Relaxed surfaces of NdGaSi2O7 (P21/c)

Miller indices refer to the conventional cell with roughly a = 7.0 Å, b = 6.3 Å, c = 12.6 Å, beta = 117.0°. A slab's termination, or an adsorbate's site, needn't be the most stable one. Unless it was free, the lattice is the bulk crystal's, which may come from another functional.

A (100) slab (8 Ga, 8 Nd, 56 O and 16 Si atoms), relaxed in r2SCAN+rVV10:
88
Lattice="6.3511 0 0 0 12.5942 0 0 0 27.8757" pbc="T T F"
O 5.298 3.896 7.847
O 4.229 10.193 7.847
O 2.866 5.112 8.629
O 0.309 11.409 8.629
O 5.081 0.967 8.825
O 4.446 7.264 8.825
Si 4.146 4.113 8.92
Si 5.38 10.41 8.92
O 2.392 0.3 8.973
O 0.784 6.597 8.973
Ga 0.468 0.528 9.244
O 3.184 2.777 9.214
Nd 0.769 4.088 9.179
Ga 2.708 6.825 9.244
O 6.342 9.074 9.214
Nd 2.406 10.385 9.179
Si 3.651 1.219 9.522
Si 5.876 7.516 9.522
O 4.955 4.562 10.256
O 4.572 10.859 10.256
O 0.763 1.904 10.471
O 2.413 8.201 10.471
O 3.813 1.035 11.154
O 5.714 7.332 11.154
O 1.169 4.841 11.339
O 2.007 11.138 11.339
Si 0.547 1.751 12.089
Si 2.629 8.048 12.089
O 0.095 0.152 12.343
O 3.081 6.449 12.343
Nd 5.378 5.221 12.43
Nd 4.148 11.518 12.43
O 5.683 2.739 12.504
O 3.844 9.037 12.504
Ga 3.781 2.232 12.576
Si 2.15 5.086 12.568
Ga 5.745 8.529 12.576
Si 1.025 11.383 12.568
O 3.359 4.031 12.68
O 6.168 10.328 12.68
O 1.898 1.866 12.973
O 1.278 8.163 12.973
O 1.108 5.256 13.84
O 2.068 11.553 13.84
O 4.283 1.042 14.036
O 5.243 7.339 14.036
O 5.073 4.431 14.903
O 4.454 10.728 14.903
O 0.183 2.266 15.196
O 2.992 8.564 15.196
Si 5.326 1.211 15.308
Ga 0.606 4.065 15.3
Si 4.201 7.508 15.308
Ga 2.57 10.362 15.3
Nd 2.203 1.076 15.446
O 2.507 3.558 15.372
Nd 0.973 7.373 15.446
O 0.668 9.855 15.372
O 3.27 6.145 15.532
O 6.256 12.442 15.532
Si 3.723 4.546 15.787
Si 5.804 10.843 15.787
O 4.345 1.456 16.536
O 5.182 7.753 16.536
O 0.638 5.262 16.722
O 2.538 11.559 16.722
O 3.938 4.393 17.405
O 5.588 10.69 17.405
O 1.779 1.736 17.62
O 1.396 8.033 17.62
Si 0.475 5.078 18.354
Si 2.7 11.375 18.354
Ga 3.643 5.769 18.632
Ga 5.883 12.066 18.632
Nd 3.945 2.209 18.696
O 0.009 3.521 18.662
Nd 5.582 8.507 18.696
O 3.167 9.818 18.662
O 5.568 5.997 18.902
O 3.959 12.294 18.902
Si 0.971 2.184 18.956
Si 2.205 8.481 18.956
O 1.905 5.33 19.051
O 1.27 11.627 19.051
O 6.042 1.185 19.247
O 3.485 7.482 19.247
O 2.122 2.401 20.029
O 1.053 8.698 20.029

A (102) slab (12 Ga, 12 Nd, 84 O and 24 Si atoms), relaxed in r2SCAN+rVV10:
132
Lattice="6.3511 0 0 0 22.8217 0 0 0 25.6729" pbc="T T F"
O 2.245 8.421 7.767
O 0.931 19.832 7.767
O 4.355 3.436 7.962
O 5.172 14.847 7.962
O 0.024 10.062 8.383
O 3.151 21.473 8.383
O 0.666 2.736 8.462
Ga 2.554 3.27 8.489
O 2.51 14.147 8.462
Ga 0.621 14.681 8.489
Si 1.071 8.899 8.735
Si 2.105 20.31 8.735
Nd 4.237 8.952 8.809
Nd 5.29 20.363 8.809
O 2.894 1.458 8.915
O 0.282 12.869 8.915
Si 5.578 3.311 8.989
O 2.202 4.946 9.005
O 4.137 11.334 9.004
Si 3.949 14.722 8.989
O 0.974 16.357 9.005
O 5.39 22.744 9.004
O 6.306 7.718 9.198
O 3.221 19.129 9.198
Si 4.169 0.744 9.632
Si 5.358 12.154 9.632
Nd 1.002 0.701 10.027
O 5.701 4.566 10.018
O 2.083 9.573 9.958
Nd 2.174 12.112 10.027
O 3.826 15.976 10.018
O 1.093 20.984 9.958
O 3.865 6.762 10.077
O 5.662 18.173 10.077
O 5.082 2.098 10.152
O 4.444 13.509 10.152
Si 2.618 5.735 10.333
Si 0.558 17.145 10.333
Ga 5.796 6.395 10.37
Ga 3.731 17.806 10.37
O 3.413 0.035 10.939
O 6.114 11.446 10.939
O 1.285 6.342 11.072
O 1.89 17.753 11.072
O 4.469 9.463 11.261
O 5.058 20.874 11.261
O 1.165 2.631 11.406
O 2.01 14.042 11.406
O 3.089 4.57 11.471
O 0.086 15.98 11.471
Ga 2.538 9.358 11.74
Ga 0.637 20.769 11.74
Si 5.783 10.119 11.938
Si 3.744 21.53 11.938
O 0.63 9.035 12.138
O 2.546 20.446 12.138
Nd 5.399 3.6 12.243
Nd 4.128 15.011 12.243
Si 2.147 3.499 12.323
O 5.239 6.23 12.325
O 2.385 11.156 12.256
Si 1.028 14.909 12.323
O 4.287 17.641 12.325
O 0.79 22.567 12.256
O 2.973 7.897 12.764
O 0.203 19.308 12.764
O 3.379 2.626 12.909
O 6.148 14.037 12.909
O 1.112 4.293 13.347
Si 4.204 7.024 13.35
O 2.064 15.704 13.347
Si 5.323 18.435 13.35
Nd 0.952 6.923 13.43
O 5.561 10.777 13.417
Nd 2.223 18.334 13.43
O 3.966 22.188 13.417
O 5.722 1.487 13.534
O 3.805 12.898 13.534
Si 0.568 0.404 13.735
Si 2.607 11.814 13.735
Ga 3.813 1.165 13.933
Ga 5.714 12.576 13.933
O 3.262 5.953 14.202
O 6.265 17.364 14.202
O 5.186 7.892 14.267
O 4.341 19.303 14.267
O 1.883 1.06 14.412
O 1.293 12.471 14.412
O 5.066 4.181 14.601
O 4.461 15.592 14.601
O 2.939 10.488 14.734
O 0.237 21.899 14.734
Ga 0.555 4.128 15.303
Si 3.733 4.788 15.34
Ga 2.62 15.539 15.303
Si 5.793 16.199 15.34
O 1.269 8.424 15.521
O 1.907 19.835 15.521
O 2.486 3.761 15.595
Nd 5.349 9.822 15.646
O 0.689 15.172 15.595
Nd 4.177 21.232 15.646
O 4.269 0.95 15.715
O 0.65 5.957 15.655
O 5.258 12.361 15.715
O 2.526 17.368 15.655
Si 2.182 9.779 16.041
Si 0.993 21.19 16.041
O 0.045 2.805 16.475
O 3.13 14.215 16.475
O 4.149 5.577 16.668
Si 0.773 7.212 16.684
O 0.961 10.6 16.669
O 5.377 16.988 16.668
Si 2.402 18.622 16.684
O 2.214 22.011 16.669
O 3.457 9.065 16.758
O 6.069 20.476 16.758
Nd 2.114 1.571 16.864
Si 5.28 1.624 16.937
Nd 1.061 12.982 16.864
Si 4.246 13.035 16.937
Ga 3.797 7.253 17.184
O 5.685 7.787 17.211
Ga 5.73 18.664 17.184
O 3.841 19.198 17.211
O 6.327 0.461 17.29
O 3.2 11.872 17.29
O 1.996 7.087 17.711
O 1.179 18.498 17.711
O 4.107 2.102 17.906
O 5.42 13.513 17.906

A (10-2) slab (8 Ga, 8 Nd, 56 O and 16 Si atoms), relaxed in r2SCAN+rVV10:
88
Lattice="6.3511 0 0 0 13.9527 0 0 0 26.3222" pbc="T T F"
O 6.291 5.757 7.767
O 3.236 12.734 7.767
O 0.737 0.024 7.868
O 2.438 7.001 7.868
O 0.615 2.977 8.435
O 2.561 9.953 8.435
Si 1.204 6.287 8.579
Si 1.972 13.264 8.579
O 4.217 3.552 8.78
Nd 4.359 6.265 8.816
O 5.309 10.528 8.78
Nd 5.167 13.241 8.816
Ga 2.303 3.34 9.034
Ga 0.872 10.316 9.034
Si 5.669 2.993 9.403
Si 3.858 9.97 9.403
O 2.09 5.144 9.495
O 1.086 12.121 9.495
O 2.843 0.227 9.728
O 0.332 7.204 9.728
O 5.437 1.501 10.039
O 4.089 8.478 10.039
O 2.278 2.603 10.725
O 6.039 4.045 10.663
O 0.897 9.579 10.725
O 3.487 11.021 10.663
Si 2.496 1.035 11.127
Si 0.679 8.011 11.127
O 4.357 5.931 11.303
O 5.17 12.907 11.303
O 1.147 0.3 11.658
O 2.029 7.277 11.658
Ga 5.637 0.797 11.773
Ga 3.89 7.773 11.773
Nd 2.303 4.696 11.96
Si 5.366 4.787 11.962
Nd 0.873 11.672 11.96
Si 4.161 11.764 11.962
O 3.736 1.001 12.188
O 5.79 7.977 12.188
O 4.374 3.841 12.752
O 5.153 10.817 12.752
O 0.264 5.275 12.865
O 2.912 12.251 12.865
O 6.087 1.559 13.457
O 3.439 8.536 13.457
O 1.978 2.993 13.57
O 1.198 9.97 13.57
O 2.615 5.833 14.134
O 0.561 12.809 14.134
Si 0.985 2.046 14.36
Nd 4.048 2.138 14.362
Si 2.19 9.023 14.36
Nd 5.478 9.114 14.362
Ga 0.715 6.037 14.55
Ga 2.461 13.013 14.55
O 5.204 6.534 14.664
O 4.322 13.51 14.664
O 1.994 0.903 15.019
O 1.182 7.88 15.019
Si 3.855 5.799 15.195
Si 5.672 12.775 15.195
O 4.073 4.231 15.597
O 5.454 11.207 15.597
O 0.312 2.789 15.66
O 2.864 9.765 15.66
O 0.914 5.333 16.283
O 2.262 12.309 16.283
O 3.508 6.606 16.594
O 6.019 13.583 16.594
O 4.261 1.689 16.828
O 5.265 8.666 16.828
Si 0.682 3.84 16.92
Si 2.493 10.817 16.92
Ga 4.048 3.494 17.289
Ga 5.479 10.47 17.289
Nd 1.992 0.569 17.506
O 2.134 3.282 17.542
Nd 1.184 7.545 17.506
O 1.042 10.259 17.542
Si 5.147 0.547 17.743
Si 4.379 7.523 17.743
O 5.736 3.857 17.887
O 3.79 10.834 17.887
O 5.614 6.809 18.454
O 3.913 13.786 18.454
O 0.06 1.076 18.556
O 3.115 8.053 18.556

A (11-3) slab (12 Ga, 12 Nd, 84 O and 24 Si atoms), relaxed in r2SCAN+rVV10 with the first 58 atoms held:
132
Lattice="9.4933 0 0 1.9451 15.2063 0 0 0 27.4227" pbc="T T F"
O 4.796 9.504 11.562
O 6.201 1.368 11.724
O 3.486 2.155 11.838
Si 9.454 4.532 11.796
O 8.303 3.376 11.872
O 5.827 12.151 11.902
Si 2.626 14.973 11.931
Si 4.609 1.008 12.018
O 1.408 3.83 12.046
O 8.425 12.604 12.077
O 3.749 13.826 12.11
Si 7.274 11.449 12.153
O 10.527 14.612 12.225
O 2.439 6.477 12.387
Nd 10.312 8.174 12.525
O 9.123 5.835 12.715
O 1.61 12.013 12.677
O 0.904 1.041 12.848
Si 5.488 4.457 12.818
O 6.331 5.844 12.994
Si 4.273 9.595 13.087
O 2.72 9.321 13.258
Ga 9.689 13.237 13.299
O 3.973 4.544 13.409
Ga 4.695 12.841 13.361
Nd 8.122 1.486 13.519
O 8.012 8.17 13.486
O 4.359 0.686 13.619
O 5.202 8.386 13.726
O 7.277 10.79 13.697
O 6.175 3.285 13.803
Nd 2.412 2.484 13.903
O 4.468 11.007 13.936
O 8.507 14.633 14.014
Ga 2.79 5.94 14.123
Ga 7.784 6.335 14.062
O 9.759 9.856 14.165
Si 8.206 9.582 14.336
O 6.148 13.332 14.429
O 9.63 2.929 14.575
Si 6.991 14.719 14.605
O 1.376 7.164 14.746
O 3.356 13.342 14.708
Nd 2.168 11.002 14.898
O 10.041 12.7 15.036
O 1.952 4.564 15.198
O 8.73 5.351 15.312
O 4.054 6.573 15.345
Si 5.205 7.728 15.269
O 9.126 0.14 15.376
Si 5.925 2.962 15.405
Si 9.853 4.204 15.491
O 6.652 7.026 15.52
O 2.231 0.594 15.551
O 7.048 1.816 15.584
Si 3.025 14.645 15.627
O 4.333 2.602 15.699
O 7.683 9.673 15.86
O 9.4 0.393 7.9
O 3.504 6.576 7.909
O 1.876 9.039 8.175
O 9.317 7.33 8.428
Si 2.917 7.902 8.634
O 8.34 10.22 8.575
Nd 5.079 5.429 8.928
O 4.321 8.66 9.005
Ga 9.745 9.099 9.059
Si 9.635 1.159 9.219
O 5.665 11.116 9.152
O 1.221 2.389 9.413
Si 7.304 11.105 9.397
O 7.442 12.733 9.455
O 7.074 6.282 9.595
Si 8.696 6.583 9.685
O 8.049 1.544 9.808
Ga 4.257 10.177 9.906
O 2.232 7.321 10.077
O 10.415 12.634 10.138
Nd 5.002 13.33 10.093
O 3.09 4.723 10.169
Nd 9.015 14.248 10.199
O 0.79 0.039 10.339
O 9.418 5.205 10.27
O 3.221 11.549 10.492
Ga 2.309 3.11 10.627
Ga 7.035 2.724 10.787
O 8.72 7.818 10.791
O 10.497 10.008 10.798
Si 3.045 6.199 10.925
O 4.624 6.542 10.85
O 7.434 10.376 10.959
O 6.343 14.987 10.986
Si 1.624 11.518 11.057
O 5.696 3.977 11.209
Nd 6.476 7.8 11.449
Nd 6.003 11.377 15.973
O 6.783 15.199 16.214
O 6.136 4.19 16.436
Si 1.361 7.658 16.366
O 5.045 8.8 16.463
Si 9.435 12.978 16.498
Ga 3.499 1.246 16.635
O 1.982 9.169 16.625
O 3.759 11.359 16.632
O 7.855 12.635 16.572
Ga 8.225 0.861 16.795
O 9.258 7.628 16.93
O 9.745 3.931 17.084
Nd 3.464 4.929 17.223
O 3.062 13.972 17.152
Nd 7.477 5.847 17.329
O 2.064 6.543 17.284
O 10.247 11.855 17.346
O 9.389 14.454 17.254
Ga 8.222 9 17.516
O 2.485 2.426 17.614
Si 3.783 12.594 17.737
O 5.405 12.895 17.828
O 9.313 1.582 18.009
O 5.037 6.444 17.967
Si 5.175 8.072 18.025
Si 0.899 2.812 18.203
O 6.814 8.061 18.27
Ga 2.734 10.078 18.364
O 8.158 10.517 18.418
Nd 7.401 13.747 18.495
O 4.139 8.957 18.848
Si 9.562 11.274 18.789
O 3.162 11.847 18.995
O 10.603 10.137 19.248
O 1.134 3.577 19.523
O 8.975 12.601 19.514

A (011) slab (8 Ga, 8 Nd, 56 O and 16 Si atoms), relaxed in r2SCAN+rVV10 with the first 32 atoms held:
88
Lattice="7.0559 0 0 1.2779 12.8672 0 0 0 26.5629" pbc="T T F"
Ga 4.014 6.057 11.376
O 2.186 6.441 11.432
O 1.998 10.655 11.427
Si 5.29 3.024 11.581
O 4.13 12.558 11.554
O 4.73 7.795 11.838
O 7.127 8.499 12.18
Si 5.011 11.377 12.245
O 4.096 2.258 12.289
Nd 1.802 1.81 12.373
O 7.019 5.556 12.556
Nd 2.365 8.656 12.608
Ga 8.18 11.802 12.589
O 6.492 2.912 12.719
O 6.353 12.047 12.89
O 4.119 5.599 13.284
O 4.215 10.403 13.279
O 1.981 3.955 13.673
O 0.564 0.223 13.844
Ga 7.209 4.2 13.974
Nd 5.969 7.346 13.955
O 1.314 10.447 14.007
Nd 5.254 1.325 14.189
O 2.96 0.877 14.274
Si 3.323 4.625 14.318
O 1.207 7.503 14.383
O 3.603 8.207 14.724
Si 1.766 0.111 14.982
O 4.203 3.444 15.009
O 6.336 5.347 15.136
O 6.148 9.561 15.13
Ga 4.32 9.945 15.187
O 4.453 8.8 7.873
O 2.097 7.387 8.043
O 0.543 3.574 8.425
Nd 5.844 10.532 8.555
O 0.095 0.32 8.724
O 3.274 3.768 8.652
Si 3.519 7.856 8.75
Nd 5.463 4.376 8.759
O 8.06 10.277 8.88
Ga 0.81 7.506 9.238
O 3.55 11.302 9.185
Si 1.87 3.296 9.267
O 4.222 6.555 9.461
O 5.917 12.805 9.462
O 6.379 8.451 9.652
Ga 2.773 0.134 9.751
Si 2.291 10.433 9.795
Si 6.146 0.678 9.853
O 2.133 1.793 9.946
O 7.173 5.963 9.928
O 2.856 8.834 10.006
O 5.699 2.318 10.136
O 1.535 3.964 10.853
O 4.971 4.508 11.011
O 5.473 10.3 11.03
Si 5.922 8.717 11.182
Si 0.921 5.427 11.255
O 6.789 0.399 11.362
O 7.323 2.736 15.201
Si 7.413 10.575 15.308
Si 2.411 7.285 15.38
O 2.861 5.702 15.533
O 3.363 11.494 15.552
O 6.799 12.038 15.71
O 1.357 0.816 16.427
O 4.922 1.342 16.617
O 5.477 7.168 16.557
O 1.161 10.039 16.634
Si 0.91 2.457 16.71
Ga 4.283 3.001 16.812
Si 6.043 5.569 16.767
O 1.955 7.551 16.911
O 2.417 3.197 17.1
O 4.112 9.447 17.102
Ga 7.524 8.496 17.325
Si 6.463 12.706 17.296
O 4.784 4.7 17.378
O 7.329 5.725 17.683
O 6.961 2.815 17.839
Si 4.815 8.146 17.813
Nd 2.871 11.626 17.804
O 5.059 12.234 17.911
Nd 2.489 5.47 18.008
O 7.791 12.428 18.138
O 6.237 8.615 18.519
O 3.881 7.202 18.69

A (22-1) slab (20 Ga, 20 Nd, 140 O and 40 Si atoms), relaxed in r2SCAN+rVV10 with the first 108 atoms held:
220
Lattice="9.4933 0 0 -3.3447 22.5826 0 0 0 29.6859" pbc="T T F"
Nd 2.366 5.659 11.997
Si 5.513 17.143 11.999
O 1.362 7.948 12.149
O -0.088 10.198 12.25
O -1.901 20.984 12.235
O 1.991 20.112 12.333
O 7.721 0.734 12.438
O 2.185 3.184 12.398
O 4.863 2.345 12.47
O 5.58 8.631 12.538
O 2.316 13.239 12.489
O 4.783 20.321 12.519
O 8.258 7.793 12.609
O 2.722 10.243 12.569
O 5.107 13.447 12.674
O 1.038 0.779 12.758
O -0.493 12.576 12.773
O -0.413 3.029 12.859
Nd 8.077 5.317 13.01
Si 1.585 16.416 13.009
O -0.007 15.96 13.098
O -0.367 18.962 13.068
Si 1.034 2.387 13.238
Nd 5.022 10.986 13.18
O 0.174 22.405 13.178
Si -1.378 22.098 13.28
Ga -0.845 14.254 13.47
Si 1.148 19.361 13.512
O 4.314 4.728 13.562
O 3.441 7.037 13.57
Ga 2.494 8.628 13.612
O 5.29 17.034 13.565
Ga 3.655 13.955 13.735
Si 5.001 3.221 13.834
O 0.858 5.549 13.782
O 2.708 15.545 13.776
O 1.835 17.854 13.785
Ga 6.993 8.328 13.877
Si 7.527 0.485 14.067
Si 5.114 20.195 14.109
O 5.974 0.178 14.169
O 6.156 6.623 14.248
Nd 1.127 11.597 14.166
O 6.516 3.62 14.278
Si 4.563 6.167 14.338
Nd -1.928 17.265 14.337
O 6.561 19.554 14.488
O 6.642 10.007 14.574
O 5.111 21.804 14.589
O 1.041 9.136 14.672
O -2.109 14.79 14.737
O 1.366 2.262 14.828
O 3.427 12.34 14.778
O 0.569 13.951 14.809
O 3.833 9.344 14.858
O 3.963 19.399 14.949
O 1.285 20.237 14.877
O -1.573 21.849 14.908
O 4.158 2.47 15.014
O 8.05 1.599 15.112
O 6.236 12.385 15.097
O 4.786 14.635 15.198
Si 0.636 5.439 15.348
Nd 3.782 16.923 15.349
O 8.536 4.983 15.438
O 8.176 7.986 15.407
Nd 4.072 0.009 15.519
O -0.775 11.428 15.517
Si 7.165 11.121 15.619
Si 6.233 13.993 15.577
Ga 7.699 3.278 15.809
O 4.34 6.057 15.904
Si 0.198 8.385 15.851
O 0.019 16.334 15.901
O -0.854 18.643 15.909
Ga -1.801 20.234 15.951
Ga 2.705 2.978 16.074
O 1.758 4.569 16.116
O 0.885 6.878 16.124
O 6.057 17.155 16.121
Si 0.706 14.827 16.174
Ga 2.699 19.934 16.216
Si 4.165 9.219 16.448
Si 3.232 12.09 16.406
Nd 0.177 0.62 16.506
O 1.68 11.784 16.508
O 2.221 15.226 16.618
O 1.861 18.229 16.588
Nd 6.615 6.289 16.676
Si 0.269 17.773 16.677
O 5.611 8.577 16.827
O 4.161 10.827 16.928
O 2.348 21.613 16.913
O 6.24 20.742 17.011
O 2.477 1.363 17.117
O -0.381 2.975 17.148
O 6.434 3.813 17.076
O 0.335 9.261 17.216
O 6.971 10.872 17.248
O 6.565 13.868 17.167
O -0.462 20.95 17.197
O 3.014 8.422 17.288
O 5.287 1.408 17.436
O -0.137 14.076 17.353
O 3.836 3.658 17.537
O 3.756 13.205 17.451
Nd 2.832 5.947 17.688
Si 5.834 17.045 17.687
O 0.723 1.398 8.107
O -0.891 21.935 8.153
O 0.651 19.636 8.333
O -0.55 6.302 8.491
O 1.301 17.008 8.824
O 0.869 4.085 8.885
Si -0.175 20.843 9.037
Si 0.913 2.519 9.18
O 6.495 5.58 9.289
Si 1.179 18.527 9.393
Si 0.432 5.524 9.483
Ga 7.662 7.107 9.48
O 1.896 6.278 9.645
Nd 6.369 11.284 9.688
Nd 3.306 16.31 9.725
O 2.383 9.608 9.775
O -1.547 20.181 9.8
Nd -2.283 22.432 9.818
O 2.657 19.035 9.882
O 2.376 2.053 9.963
O 6.305 8.297 9.972
Ga 2.239 7.94 10.149
O -0.962 11.595 10.093
O 6.099 13.434 10.119
O 3.167 14.182 10.079
O -0.406 8.296 10.222
O 0.67 21.626 10.221
O -0.248 2.017 10.275
O 1.886 11.876 10.471
O 4.336 4.36 10.618
Si 5.896 4.891 10.589
O 0.59 14.169 10.608
Nd -0.435 16.052 10.636
O 0.07 18.352 10.581
O 4.424 10.931 10.849
O 3.867 7.414 10.899
Si 2.838 10.672 10.908
Si 1.994 13.445 10.898
O -0.017 5.404 11.055
O 4.45 17.94 11.126
Ga 3.508 2.804 11.175
Si 5.421 7.713 11.228
O 5.294 15.703 11.213
O 6.912 3.8 11.306
Ga 8.049 2.352 11.544
Si 5.984 14.208 11.508
O 1.871 16.524 11.455
Ga -1.317 19.358 11.477
Ga 3.484 19.406 11.506
O 6.01 6.186 11.663
Si -1 11.48 11.675
Si -0.133 8.609 11.766
O -2.434 17.716 11.783
O 6.924 11.15 11.934
Nd 1.948 22.447 11.883
O -2.034 14.716 12.022
O 3.888 19.472 17.664
O 7.768 0.456 17.751
Nd -0.094 11.742 17.803
Si 5.332 2.997 17.92
O 4.288 16.473 17.903
Si 6.199 0.126 18.011
O 8.682 5.42 18.023
Ga 6.643 9.254 18.142
Ga -1.63 14.782 18.18
Ga 3.171 14.831 18.209
O -0.017 17.664 18.231
Si 5.363 19.981 18.178
O 7.78 7.806 18.38
Si -0.222 3.893 18.458
Ga 1.691 8.802 18.511
O 6.053 18.486 18.472
O 5.216 6.202 18.631
O 6.897 16.249 18.56
O 0.774 0.675 18.837
Si 2.361 0.934 18.778
O 1.332 4.192 18.787
Si -0.14 20.743 18.788
Nd 2.289 18.136 19.05
Si -0.698 6.715 19.097
O 0.863 7.246 19.068
O 1.784 15.837 19.105
O 1.264 20.02 19.078
O -0.032 22.312 19.215
O 5.447 9.589 19.411
O 5.605 3.31 19.464
Ga 2.96 3.665 19.537
O 1.184 12.563 19.464
O 6.161 0.011 19.592
O -1.313 20.006 19.607
O 5.248 20.755 19.567
O 8.387 3.309 19.714
O 2.823 9.553 19.723
O -0.803 15.154 19.804
O 2.816 1.998 19.91
Nd 4.137 11.757 19.868
O 3.401 14.007 19.885
Nd 8.323 0.322 19.998
O 3.303 5.328 20.041
Nd -1.452 17.878 19.961
Ga 7.03 4.499 20.206
Si 4.767 6.082 20.202
Si 0.675 15.662 20.293
O 8.197 6.026 20.397
Si 4.285 9.087 20.506
Si 2.029 13.346 20.649
O 4.329 7.521 20.801
O 0.553 17.18 20.862
O 5.749 5.304 21.195
O 1.203 14.553 21.353
O 2.745 12.254 21.533
O 4.476 10.208 21.578

A (010) slab (16 Ga, 16 Nd, 112 O and 32 Si atoms), relaxed in r2SCAN+rVV10:
176
Lattice="11.2633 0 0 -1.601 14.0206 0 0 0 28.0281" pbc="T T F"
O 4.784 9.719 7.567
O 5.876 2.301 7.737
O 2.069 9.216 7.68
O 6.638 5.522 7.95
O 5.599 12.761 7.954
O 8.549 1.438 8.161
O 7.283 8.38 8.173
O 3.026 2.412 8.399
Nd -0.098 8.62 8.353
Si 3.473 9.149 8.403
Si 7.302 2.37 8.483
Nd 0.143 1.549 8.623
Ga 7.876 6.632 8.562
Si 5.92 9.086 8.609
Ga 7.026 13.523 8.595
O 10.741 3.774 8.74
O 9.726 6.321 8.749
O -1.119 10.742 8.723
O 8.838 13.182 8.728
Si 4.55 1.979 8.753
O 1.845 0.122 8.93
O 1.393 7.071 8.909
O 4.628 7.99 9.159
O 5.033 0.621 9.48
Si 10.322 5.02 9.64
Si 9.531 11.914 9.605
O 7.328 3.382 9.668
Nd 5.35 5.358 9.736
O 6.078 10.236 9.746
Nd 4.369 12.395 9.743
O 3.295 10.001 9.824
O 2.831 5.088 9.929
O 1.859 12.2 9.922
O 4.675 3.081 10.001
Ga 2.719 3.272 10.229
Si 1.746 6.282 10.231
Si 0.783 13.413 10.225
O 7.387 6.559 10.396
O 6.536 13.597 10.411
O 0.39 9.258 10.545
O 1.124 2.335 10.558
Ga 1.687 10.534 10.595
O 0.297 5.562 10.659
O -0.596 12.549 10.708
O 8.486 11.468 10.802
O 10.225 1.182 10.878
O 9.349 4.611 10.921
O 9.414 8.204 10.932
O 3.012 0.309 11.429
O 2.346 7.269 11.4
Ga 6.997 10.562 11.389
Si 8.791 0.558 11.515
Ga 7.905 3.643 11.535
Si 8.009 7.54 11.519
Nd 4.375 8.722 11.698
Nd 5.219 1.652 11.815
Si 0.221 1.801 11.801
O 7.738 1.771 11.763
O 6.911 8.711 11.772
Si -0.574 8.775 11.787
O 4.992 6.485 11.88
O 4.159 13.444 11.947
O 6.122 4.216 11.952
O 5.202 11.162 11.976
O 3.101 3.166 12.109
O 2.284 10.244 12.285
O 0.781 0.627 12.812
O -0.257 2.919 12.808
O 8.491 6.757 12.85
O 0.045 7.626 12.801
O -0.925 9.948 12.8
Si 5.465 5.371 12.921
O 7.665 13.82 12.854
Nd 10.45 5.176 13
Nd 9.57 12.15 12.967
Si 4.639 12.336 12.985
O 1.685 5.262 13.163
O 7.53 10.875 13.229
O 0.843 12.294 13.247
Ga 2.594 0.148 13.299
Ga 1.849 7.125 13.271
O 8.342 3.904 13.39
Si 2.735 4.046 13.418
Si 1.91 11.127 13.601
O 4.147 1.057 13.821
O 4.216 4.731 13.826
O 3.335 8.123 13.777
O 5.482 9.244 14.034
O 3.404 11.777 13.952
O 6.271 2.269 14.16
O 6.34 5.943 14.165
O 5.551 12.898 14.209
Si 6.975 9.894 14.384
Si 7.752 2.954 14.568
O 2.145 3.096 14.596
Ga 7.893 6.852 14.686
O 8.043 8.726 14.739
Ga 7.037 13.896 14.715
O 8.802 1.738 14.822
O 1.355 10.146 14.756
Nd 0.037 1.824 14.985
Si 4.246 8.684 15.001
Nd -0.685 8.871 15.018
O 1.995 0.243 15.136
Si 5.022 1.629 15.064
O 1.22 7.201 15.131
O 10.744 4.081 15.178
O 9.705 6.373 15.174
O 9.81 11.073 15.186
O 8.84 13.395 15.185
O 6.601 10.776 15.7
O 7.386 3.834 15.876
O 4.365 2.784 16.034
O 4.727 7.577 16.039
O 3.683 9.858 16.01
O 5.494 0.515 16.106
O 2.748 5.229 16.223
Si 10.266 5.199 16.185
Nd 5.268 5.348 16.171
Si 9.459 12.246 16.198
O 1.974 12.309 16.214
Nd 4.511 12.299 16.288
Ga 2.581 3.357 16.451
Si 1.695 6.441 16.471
Si 0.876 13.48 16.467
O 7.475 6.69 16.557
Ga 1.888 10.458 16.596
O 6.54 13.752 16.585
O 1.137 2.389 17.065
O 0.262 5.818 17.108
O -0.528 12.817 17.054
O 0.399 9.553 17.184
O 10.19 1.438 17.326
O 9.482 8.472 17.278
O 9.363 4.665 17.428
Ga 7.199 10.487 17.39
O 8.495 11.763 17.44
O 3.099 0.44 17.59
O 2.35 7.423 17.575
Si 8.741 0.718 17.754
Ga 7.768 3.728 17.757
Si 8.102 7.608 17.761
O 5.812 3.919 17.985
O 7.656 1.912 18.056
O 7.026 8.82 18.064
Nd 5.137 1.642 18.25
Nd 4.516 8.626 18.243
O 2.807 10.785 18.24
O 5.591 11.02 18.162
Si 0.165 1.98 18.345
O 3.158 3.618 18.317
Si -0.646 9.107 18.381
O 5.453 6.379 18.505
O 4.258 13.03 18.826
O 8.642 6.878 19.055
O 7.492 13.95 19.076
O 0.761 0.679 19.237
O -0.254 3.226 19.246
Si 5.937 5.02 19.233
O 0.047 7.838 19.258
O 10.004 10.279 19.262
Ga 2.611 0.368 19.423
Nd 10.344 5.451 19.362
Ga 1.859 7.498 19.391
Si 2.965 11.935 19.377
Si 3.185 4.63 19.503
O 7.46 4.588 19.587
Si 5.413 11.872 19.583
Nd 8.983 12.401 19.633
O 1.938 5.562 19.825
O 1.603 12.641 19.813
O 3.848 1.477 20.036
O 3.286 8.26 20.031
O 4.611 4.699 20.248
O 6.817 11.804 20.306
O 4.101 11.302 20.419
